Relaxed crystal structures

Mg2Ni6Ga5 (Pm-3), relaxed in r2SCAN:
{"group": "Pm-3", "cell": {"a": 8.003}, "sites": [["Ga", "1b", 0.5, 0.5, 0.5], ["Ni", "6e", 0.2305, 0, 0], ["Mg", "6f", 0.3191, 0, 0.5], ["Ga", "6g", 0.1659, 0.5, 0], ["Ga", "8i", 0.2171, 0.2171, 0.2171], ["Ni", "12k", 0.5, 0.2428, 0.3369]]}

Hf2Ni6Ga5 (Pm-3), relaxed in r2SCAN:
{"group": "Pm-3", "cell": {"a": 8.035}, "sites": [["Ga", "1b", 0.5, 0.5, 0.5], ["Ni", "6e", 0.2338, 0, 0], ["Hf", "6f", 0.3106, 0, 0.5], ["Ga", "6g", 0.1712, 0.5, 0], ["Ga", "8i", 0.2168, 0.2168, 0.2168], ["Ni", "12k", 0.5, 0.2383, 0.3418]]}

Sc2Ni6Ga5 (Pm-3), relaxed in r2SCAN:
{"group": "Pm-3", "cell": {"a": 8.045}, "sites": [["Ga", "1b", 0.5, 0.5, 0.5], ["Ni", "6e", 0.2327, 0, 0], ["Sc", "6f", 0.311, 0, 0.5], ["Ga", "6g", 0.1729, 0.5, 0], ["Ga", "8i", 0.2167, 0.2167, 0.2167], ["Ni", "12k", 0.5, 0.2434, 0.3387]]}

Hf2Ni6Al5 (Pm-3), relaxed in r2SCAN:
{"group": "Pm-3", "cell": {"a": 8.034}, "sites": [["Al", "1b", 0.5, 0.5, 0.5], ["Ni", "6e", 0.2344, 0, 0], ["Hf", "6f", 0.3135, 0, 0.5], ["Al", "6g", 0.1712, 0.5, 0], ["Al", "8i", 0.2165, 0.2165, 0.2165], ["Ni", "12k", 0.5, 0.24, 0.3413]]}

Zr2Ni6Al5 (Pm-3), relaxed in r2SCAN:
{"group": "Pm-3", "cell": {"a": 8.068}, "sites": [["Al", "1b", 0.5, 0.5, 0.5], ["Ni", "6e", 0.2343, 0, 0], ["Zr", "6f", 0.312, 0, 0.5], ["Al", "6g", 0.172, 0.5, 0], ["Al", "8i", 0.2161, 0.2161, 0.2161], ["Ni", "12k", 0.5, 0.2416, 0.3411]]}

Zr2Ni6Al5 (Pm-3), relaxed in revTPSS:
{"group": "Pm-3", "cell": {"a": 8.044}, "sites": [["Al", "1b", 0.5, 0.5, 0.5], ["Ni", "6e", 0.2322, 0, 0], ["Zr", "6f", 0.312, 0, 0.5], ["Al", "6g", 0.1721, 0.5, 0], ["Al", "8i", 0.2164, 0.2164, 0.2164], ["Ni", "12k", 0.5, 0.2422, 0.3418]]}

Mg2Ni6Si5 (Pm-3), relaxed in r2SCAN:
{"group": "Pm-3", "cell": {"a": 7.783}, "sites": [["Si", "1b", 0.5, 0.5, 0.5], ["Ni", "6e", 0.2391, 0, 0], ["Mg", "6f", 0.3225, 0, 0.5], ["Si", "6g", 0.1619, 0.5, 0], ["Si", "8i", 0.219, 0.219, 0.219], ["Ni", "12k", 0.5, 0.239, 0.3208]]}

Mg6Ni18Ge8Si7 (Pm-3), no spin, relaxed in r2SCAN:
{"group": "Pm-3", "cell": {"a": 7.909}, "sites": [["Si", "1b", 0.5, 0.5, 0.5], ["Ni", "6e", 0.2437, 0, 0], ["Mg", "6f", 0.3241, 0, 0.5], ["Si", "6g", 0.1616, 0.5, 0], ["Ge", "8i", 0.2185, 0.2185, 0.2185], ["Ni", "12k", 0.5, 0.2383, 0.3236]]}

Zr6Ni18CuAl14 (Pm-3), relaxed in r2SCAN:
{"group": "Pm-3", "cell": {"a": 8.059}, "sites": [["Cu", "1b", 0.5, 0.5, 0.5], ["Ni", "6e", 0.2345, 0, 0], ["Zr", "6f", 0.312, 0, 0.5], ["Al", "6g", 0.1722, 0.5, 0], ["Al", "8i", 0.2155, 0.2155, 0.2155], ["Ni", "12k", 0.5, 0.2424, 0.3411]]}

Sc2Ni4Cu2Ga5 (Pm-3), relaxed in r2SCAN:
{"group": "Pm-3", "cell": {"a": 8.113}, "sites": [["Ga", "1b", 0.5, 0.5, 0.5], ["Cu", "6e", 0.2291, 0, 0], ["Sc", "6f", 0.311, 0, 0.5], ["Ga", "6g", 0.1763, 0.5, 0], ["Ga", "8i", 0.2228, 0.2228, 0.2228], ["Ni", "12k", 0.5, 0.2423, 0.3404]]}

Sc6Ni12Cu6Ga14Ge (Pm-3), relaxed in r2SCAN:
{"group": "Pm-3", "cell": {"a": 8.11}, "sites": [["Ge", "1b", 0.5, 0.5, 0.5], ["Cu", "6e", 0.2289, 0, 0], ["Sc", "6f", 0.3108, 0, 0.5], ["Ga", "6g", 0.1763, 0.5, 0], ["Ga", "8i", 0.2229, 0.2229, 0.2229], ["Ni", "12k", 0.5, 0.2426, 0.3408]]}

Sc6Ni12Cu6Ga14Ge (Pmm2), relaxed in r2SCAN:
{"group": "Pmm2", "cell": {"a": 8.126, "b": 8.108, "c": 8.111}, "sites": [["Ga", "1d", 0.5, 0.5, 0.5], ["Cu", "2e", 0.2299, 0, 0.003], ["Cu", "2g", 0, 0.2284, 0.0012], ["Cu", "1a", 0, 0, 0.2315], ["Cu", "1a", 0, 0, 0.774], ["Sc", "2e", 0.3098, 0, 0.5009], ["Sc", "2h", 0.5, 0.3098, 0.0018], ["Sc", "1b", 0, 0.5, 0.3141], ["Sc", "1b", 0, 0.5, 0.6909], ["Ga", "2f", 0.1762, 0.5, 0.0012], ["Ga", "2g", 0, 0.1761, 0.5038], ["Ge", "1c", 0.5, 0, 0.1776], ["Ga", "1c", 0.5, 0, 0.8201], ["Ga", "4i", 0.2193, 0.2254, 0.2251], ["Ga", "4i", 0.2231, 0.2232, 0.7791], ["Ni", "2h", 0.5, 0.239, 0.3394], ["Ni", "2h", 0.5, 0.2425, 0.6608], ["Ni", "2f", 0.3409, 0.5, 0.2431], ["Ni", "2f", 0.341, 0.5, 0.7593], ["Ni", "4i", 0.2426, 0.34, 0.5017]]}

Sc6Ni12Cu6Ga14Ge (R3), relaxed in r2SCAN:
{"group": "R3", "cell": {"a": 11.491, "c": 14.023}, "sites": [["Ga", "3a", 0, 0, 0.5], ["Ge", "3a", 0, 0, 0.2265], ["Ga", "3a", 0, 0, 0.7779], ["Ga", "9b", 0.7016, 0.8507, 0.0739], ["Ga", "9b", 0.2973, 0.1497, 0.9262], ["Cu", "9b", 0.1529, 0.0767, 0.0791], ["Cu", "9b", 0.8488, 0.9244, 0.9255], ["Sc", "9b", 0.0416, 0.7713, 0.2694], ["Sc", "9b", 0.9595, 0.2289, 0.7299], ["Ga", "9b", 0.9491, 0.2287, 0.2268], ["Ga", "9b", 0.0489, 0.7746, 0.7751], ["Ni", "9b", 0.1394, 0.0199, 0.3603], ["Ni", "9b", 0.861, 0.9796, 0.6395], ["Ni", "9b", 0.3009, 0.859, 0.1993], ["Ni", "9b", 0.6997, 0.1413, 0.8004]]}
